Relaxed surfaces of Bi2Ti2O7 (P41)

Miller indices refer to the conventional cell with roughly a = 7.3 Å, c = 10.5 Å. A slab's termination, or an adsorbate's site, needn't be the most stable one. Unless it was free, the lattice is the bulk crystal's, which may come from another functional.

A (100) slab (16 Bi, 56 O and 16 Ti atoms), relaxed in r2SCAN with the first 42 atoms held:
88
Lattice="7.3269 0 0 0 10.6429 0 0 0 30.008" pbc="T T F"
Bi 5.138 9.175 11.647
O 3.97 5.255 11.692
O 6.82 5.366 11.739
O 0.398 8.026 11.848
O 3.262 7.972 11.755
O 1.992 3.011 12.973
Ti 7.275 6.702 13.039
O 5.454 3.275 13.12
O 5.431 7.285 13.125
Bi 3.95 1.693 13.168
O 1.779 5.936 13.213
Ti 3.702 6.484 13.154
O 1.785 9.945 13.236
O 5.694 0.35 13.333
Bi 0.306 1.193 13.529
O 3.991 5.225 14.531
O 6.912 5.311 14.602
Bi 1.827 4.354 14.718
O 0.351 7.915 14.698
O 3.191 7.886 14.677
Ti 5.514 3.823 15.043
Ti 1.813 9.144 14.965
O 4.136 2.564 15.331
O 6.976 2.594 15.31
Bi 5.5 9.675 15.29
O 0.415 10.633 15.406
O 3.336 10.547 15.477
Bi 7.021 6.514 16.479
O 1.633 5.671 16.675
O 5.548 0.614 16.795
O 5.542 4.624 16.772
Bi 3.377 7.015 16.84
Ti 3.624 1.162 16.854
O 1.895 1.963 16.883
O 1.873 8.596 16.888
Ti 0.052 1.381 16.969
O 5.334 8.332 17.035
O 6.928 2.705 18.16
O 0.507 0.044 18.269
O 4.065 2.651 18.253
O 3.357 10.576 18.316
Bi 2.189 3.854 18.361
O 2.881 8.051 7.317
O 0.056 8.287 7.726
Bi 5.752 9.793 7.85
Ti 1.686 9.245 8
O 0.343 0.173 8.164
O 3.076 0.007 8.267
Bi 3.35 6.933 9.109
O 1.623 5.646 9.209
O 5.462 0.824 9.342
O 5.592 4.969 9.435
Ti 3.575 1.051 9.647
O 1.862 2.001 9.632
Bi 7.087 6.594 9.588
O 5.243 8.56 9.556
O 1.891 8.527 9.677
Ti 0.113 1.252 9.774
O 6.876 2.757 10.7
O 4.038 2.741 10.781
Bi 2.1 3.884 10.959
O 0.476 10.641 11.031
Ti 5.533 4.102 11.058
O 3.372 10.566 11.095
Ti 1.784 9.258 11.522
Ti 5.543 3.936 18.486
O 3.955 5.244 18.913
O 6.851 5.319 18.977
Bi 5.227 9.206 19.049
Ti 1.794 9.423 18.95
O 3.289 8.062 19.227
O 0.451 8.079 19.308
Ti 7.214 6.574 20.234
O 5.436 3.206 20.331
Bi 0.24 1.273 20.42
Ti 3.752 6.373 20.361
O 5.465 7.323 20.376
O 2.084 3.239 20.452
O 1.735 10.29 20.573
O 1.865 6.145 20.666
O 5.704 0.324 20.799
Bi 3.976 1.612 20.899
O 4.251 5.329 21.741
O 6.984 5.494 21.844
Ti 5.641 3.924 22.008
Bi 1.575 4.472 22.158
O 7.271 2.966 22.282
O 4.446 2.729 22.691

A (112) slab (24 Bi, 84 O and 24 Ti atoms), relaxed in r2SCAN with the first 52 atoms held:
132
Lattice="10.3618 0 0 0 14.8539 0 0 0 25.8226" pbc="T T F"
O 5.284 9.069 10.911
O 7.74 12.874 10.859
O 7.763 2.499 11.048
O 7.78 5.409 10.979
O 5.247 6.253 11.007
O 7.779 10.018 10.954
O 5.115 13.691 10.995
O 5.104 1.69 11.062
Bi 1.331 13.524 11.997
Ti 6.462 9.433 12.34
O 5.747 11.441 12.288
Ti 6.517 13.165 12.322
O 3.055 0.228 12.405
O 7.194 0.285 12.428
Ti 6.345 2.232 12.422
O 9.796 3.871 12.435
O 3.168 7.724 12.415
O 7.307 7.699 12.359
Bi 1.764 9.458 12.358
O 9.722 11.524 12.405
O 5.821 3.99 12.514
O 2.563 11.867 12.491
Ti 6.418 5.813 12.558
O 10.107 0.53 12.692
O 0.254 7.995 12.653
Bi 1.096 2.271 12.829
Bi 1.501 5.989 12.825
O 2.617 4.085 12.855
O 7.759 12.9 13.742
O 5.103 1.696 13.807
O 5.259 9.14 13.79
O 5.078 13.671 13.812
O 7.803 2.481 13.905
O 7.783 5.364 13.854
O 5.258 6.396 13.857
O 7.762 10.027 13.864
Ti 3.9 0.256 14.138
Bi 8.598 0.274 14.163
Ti 9.026 3.951 14.157
Ti 9.125 11.616 14.226
Ti 4.017 7.771 14.362
Bi 9.266 8.178 14.39
Bi 3.68 11.887 14.395
Bi 3.85 3.636 14.525
O 0.103 5.454 14.623
O 2.559 9.26 14.571
O 2.599 1.795 14.691
O 0.066 2.639 14.719
O 2.599 6.404 14.666
O 10.296 10.077 14.707
O 10.285 12.93 14.774
O 2.582 13.739 14.76
O 1.206 5.482 7.253
Bi 5.771 1.815 8.036
O 1.051 14.822 8.152
O 0.75 8.113 8.317
O 1.653 11.39 8.266
O 2.282 3.087 8.391
Ti 1.126 6.268 8.667
Bi 7.185 12.888 8.705
O 4.269 0.599 8.757
O 8.047 4.027 8.777
O 4.83 7.746 8.771
O 8.566 11.332 8.791
Ti 1.307 1.682 8.932
Ti 1.311 13.122 8.853
O 7.191 0.613 8.966
O 5.17 3.655 9.02
Bi 6.463 9.295 9.025
Ti 1.329 9.662 9.011
O 5.575 11.593 8.959
Bi 6.484 5.574 9.103
O 7.71 7.532 9.117
O 10.134 2.387 9.747
O 2.781 6.074 9.755
O 10.223 5.452 9.91
Bi 3.357 3.846 10.08
O 2.686 9.098 10.082
O 0.034 12.915 10.087
O 2.632 13.473 10.098
Ti 9.011 3.919 10.249
Ti 3.998 7.519 10.339
O 0.149 9.987 10.336
O 2.251 1.396 10.414
Ti 3.989 0.376 10.596
Bi 8.614 0.656 10.578
Ti 9.129 11.271 10.627
Bi 4.22 11.711 10.631
Bi 8.964 7.305 10.796
Bi 6.467 9.811 15.728
O 4.676 0.341 16.094
O 8.224 4.139 16.084
Ti 1.158 5.963 16.141
O 0.47 7.812 16.128
O 4.786 7.874 16.077
Ti 1.41 9.733 16.136
O 8.106 11.435 16.058
Ti 1.169 13.446 16.141
O 2.174 4.034 16.162
Bi 6.709 5.889 16.234
O 2.05 11.57 16.162
Ti 1.124 2.188 16.334
O 7.855 8.179 16.31
O 0.433 0.329 16.397
O 4.895 11.632 16.563
Bi 6.393 13.436 16.857
O 7.845 0.439 17.022
O 5.13 4.359 16.989
Bi 6.576 2.331 17.156
O 10.332 10.089 17.415
O 2.587 1.808 17.529
O 10.339 2.862 17.482
O 0.182 5.47 17.548
O 2.736 6.226 17.465
O 2.606 9.307 17.458
O 10.359 12.815 17.543
O 2.51 13.84 17.547
Ti 3.917 0.47 17.698
Ti 8.991 4.31 17.726
Ti 3.719 7.808 17.662
Ti 8.903 11.356 17.706
Bi 3.282 4.176 18.009
O 7.983 5.977 17.954
Bi 9.172 8.195 18.005
Bi 3.448 11.992 18.068
Bi 9.43 14.652 18.236
O 7.97 12.93 18.389
O 4.918 13.667 18.397
O 5.104 1.609 18.507
O 7.986 10.003 18.465
O 7.862 3.17 18.605
O 4.747 7.774 18.952

A (101) slab (16 Bi, 56 O and 16 Ti atoms), relaxed in r2SCAN with the first 35 atoms held:
88
Lattice="7.3269 0 0 0 12.9211 0 0 0 26.8257" pbc="T T F"
O 0.398 2.169 11.258
Ti 3.702 0.157 11.459
Ti 7.275 0.403 11.488
Ti 3.624 6.597 11.49
Ti 5.514 9.816 11.507
Bi 1.827 10.438 11.54
Ti 1.698 3.528 11.641
Bi 5.138 3.229 11.744
Ti 0.052 6.712 11.709
O 5.431 0.833 11.89
O 3.991 11.261 11.88
O 3.357 4.756 11.997
O 0.507 4.874 12.021
O 1.895 7.241 11.967
O 6.912 11.292 11.988
O 6.928 7.127 13.441
O 5.542 9.495 13.385
O 3.191 0.449 13.509
O 0.351 0.461 13.543
O 1.785 2.962 13.49
O 4.065 7.03 13.486
O 1.633 10.413 13.899
O 5.694 3.77 14.164
Bi 7.021 11.218 14.216
Bi 2.189 7.96 14.257
Ti 1.813 1.322 14.46
Ti 5.629 7.97 14.574
Bi 0.306 4.353 14.803
Bi 3.95 4.97 14.789
Bi 3.377 11.426 14.797
Bi 5.5 1.575 15.029
O 1.992 6.166 15.376
O 5.454 6.3 15.647
O 3.97 8.741 15.593
O 5.334 12.401 15.704
O 3.128 4.597 7.521
O 1.633 7.117 7.531
O 4.347 11.316 7.497
O 5.651 0.967 7.646
O 1.834 1.455 7.862
O 0.159 4.591 7.935
Bi 2.376 12.161 7.951
O 5.883 7.983 8.078
Ti 1.839 5.547 8.394
Bi 3.474 2.737 8.532
Ti 5.429 12.466 8.632
Bi 0.039 2.476 8.677
Bi 4.186 9.217 8.702
Bi 0.465 8.439 8.792
Bi 5.698 5.715 8.894
O 2.16 10.59 9.35
O 3.841 0.07 9.519
O 5.439 3.607 9.691
O 1.888 3.743 9.729
O 3.186 6.312 9.748
O 0.369 6.496 9.739
O 5.578 10.503 9.654
O 6.948 12.9 9.715
O 4.14 8.64 10.995
O 5.544 6.181 11.156
O 6.967 8.652 11.167
O 3.289 2.138 11.303
O 1.803 12.61 11.357
O 0.318 2.285 15.61
O 3.241 2.249 15.671
O 6.903 8.86 15.681
O 1.813 12.644 15.742
O 7.165 4.637 17.066
O 5.469 1.813 17.218
O 4.315 4.396 17.174
O 3.401 10.909 17.342
Ti 3.526 2.559 17.422
Ti 5.52 5.876 17.434
Ti 3.794 8.963 17.393
Ti 7.243 9.098 17.458
Bi 1.626 6.187 17.638
O 1.92 8.416 17.554
Ti 1.677 12.373 17.574
O 0.604 10.811 17.671
Bi 5.126 12.421 17.849
Ti 0.026 2.642 17.894
O 4.24 7.101 17.928
O 7.015 7.116 17.927
O 0.488 0.645 18.043
O 3.266 0.59 18.035
O 1.959 3.071 18.038
O 5.533 9.456 18.016
O 6.686 3.086 19.325

A (120) slab (32 Bi, 112 O and 32 Ti atoms), relaxed in r2SCAN with the first 86 atoms held:
176
Lattice="10.6429 0 0 0 16.3834 0 0 0 29.4183" pbc="T T F"
O 2.564 7.623 11.514
Bi 1.193 11.854 11.615
O 5.255 15.953 11.609
Bi 3.854 1.456 11.818
O 7.972 0.174 11.983
O 10.547 8.273 12.002
Bi 4.354 9.962 11.998
O 0.614 5.706 12.191
O 4.624 5.721 12.174
Ti 9.144 9.864 12.225
O 3.275 13.986 12.223
O 7.285 14.004 12.238
O 0.35 13.676 12.306
Ti 9.363 1.735 12.358
O 0.044 3.001 12.488
O 8.332 5.789 12.501
O 7.915 11.291 12.64
O 2.705 3.86 12.796
O 5.311 12.019 12.897
Bi 1.693 15.31 12.939
Ti 6.484 15.538 13.037
Ti 1.162 7.399 13.105
Bi 7.015 7.627 13.203
O 10.633 10.918 13.245
O 8.026 2.694 13.346
O 2.594 11.645 13.502
O 3.011 0.764 13.64
O 5.366 3.552 13.654
Ti 4.042 4.819 13.784
O 5.671 9.261 13.835
O 1.963 8.933 13.903
O 8.596 8.951 13.919
Ti 3.823 13.073 13.917
O 5.936 0.848 13.95
O 9.945 0.833 13.968
Bi 9.675 12.974 14.144
O 5.225 14.664 14.14
O 2.651 6.379 14.159
Bi 9.175 5.097 14.324
O 10.576 6.984 14.532
Bi 6.514 11.083 14.527
Ti 6.702 2.564 14.613
O 7.886 15.314 14.628
Ti 1.381 10.543 14.806
O 2.564 14.176 14.79
Bi 1.193 2.024 14.891
O 5.255 6.123 14.886
Bi 3.854 8.01 15.095
Bi 4.354 0.132 15.274
O 7.972 6.728 15.26
O 10.547 14.826 15.278
Ti 9.144 0.034 15.502
O 3.275 4.156 15.5
O 7.285 4.174 15.515
O 0.614 12.259 15.468
O 4.624 12.274 15.45
O 0.35 3.846 15.583
Ti 9.363 8.288 15.634
O 0.044 9.555 15.764
O 8.332 12.342 15.778
O 7.915 1.461 15.917
O 2.705 10.413 16.072
O 5.311 2.189 16.173
Bi 1.693 5.48 16.215
Ti 6.484 5.708 16.314
Ti 1.162 13.953 16.381
O 10.633 1.088 16.522
Bi 7.015 14.18 16.48
O 8.026 9.247 16.623
O 2.594 1.815 16.778
O 3.011 7.318 16.917
O 5.366 10.105 16.931
Ti 4.042 11.372 17.061
O 5.671 15.814 17.112
Ti 3.823 3.243 17.193
O 5.936 7.401 17.227
O 9.945 7.386 17.245
O 1.963 15.486 17.18
O 8.596 15.504 17.195
Bi 9.675 3.144 17.421
O 5.225 4.834 17.417
O 2.651 12.933 17.435
Bi 9.175 11.651 17.6
Bi 6.514 1.253 17.804
O 10.576 13.538 17.809
O 7.886 5.484 17.905
O 1.473 13.998 6.713
Bi 9.696 0.518 7.544
O 8.551 2.28 7.832
Ti 1.213 13.854 8.323
O 5.431 9.665 8.388
Bi 1.837 5.384 8.555
O 0.268 1.769 8.744
O 10.545 12.485 8.661
O 8.111 10.066 8.81
O 3.162 7.174 8.929
Bi 4.511 11.74 8.936
O 0.626 15.543 8.992
O 8.502 15.908 8.958
O 0.511 6.945 9.082
O 4.722 15.765 9.106
Ti 9.261 3.232 9.255
Ti 9.143 11.481 9.299
O 2.855 13.571 9.309
O 8.149 4.656 9.545
Ti 6.557 9.305 9.64
O 5.42 5.61 9.657
Bi 6.439 0.595 9.817
O 0.154 4.344 9.816
Bi 1.768 8.526 9.789
Ti 1.144 0.746 10.036
O 8.01 12.638 10.087
O 5.534 2.464 10.217
O 3.224 10.748 10.202
Ti 3.992 14.697 10.33
O 2.689 5.011 10.392
O 5.304 13.26 10.391
O 8.685 2.286 10.646
Ti 4.206 6.552 10.578
O 5.95 10.788 10.641
O 1.997 2.256 10.73
O 10.003 10.736 10.726
Bi 9.666 6.323 10.771
O 5.275 8.212 10.812
Bi 9.157 15.073 10.814
Bi 6.475 4.287 10.933
O 2.648 16.143 10.862
O 10.574 0.36 11.344
O 7.93 8.799 11.316
Ti 1.436 4.029 11.541
Ti 6.715 12.472 11.471
Ti 1.394 0.635 17.947
Ti 6.757 9.078 17.878
O 2.608 4.308 18.102
O 5.253 12.746 18.075
Bi 1.153 8.819 18.486
O 10.596 4.895 18.606
Bi 4.344 6.784 18.648
O 7.97 13.347 18.557
Bi 3.835 14.417 18.605
O 4.681 2.371 18.692
O 7.318 10.851 18.688
O 0.629 2.318 18.778
Ti 9.527 6.554 18.84
O 3.363 10.821 18.773
O 8.011 8.096 19.026
O 10.626 16.23 19.027
Ti 9.314 14.794 19.089
O 8.546 2.359 19.217
O 0.213 10.643 19.202
O 2.688 0.469 19.332
Ti 6.466 12.36 19.382
Bi 7.089 4.58 19.63
O 5.475 8.763 19.603
Bi 1.118 12.512 19.602
Ti 1.236 3.802 19.778
O 0.098 7.497 19.761
O 2.828 8.451 19.874
Ti 3.822 1.626 20.12
O 8.177 15.919 20.11
Ti 3.939 9.875 20.164
O 5.833 6.162 20.337
O 10.044 13.726 20.313
O 5.948 13.947 20.426
Bi 9.833 1.367 20.482
O 8.483 5.933 20.49
O 3.181 13.583 20.46
O 2.789 3.041 20.608
O 5.59 11.337 20.675
O 5.223 0.621 20.758
Bi 7.158 7.722 20.863
O 0.109 3.442 21.03
Ti 6.535 15.636 21.095
O 3.23 10.827 21.587
Bi 4.375 12.589 21.874
O 6.795 15.492 22.705
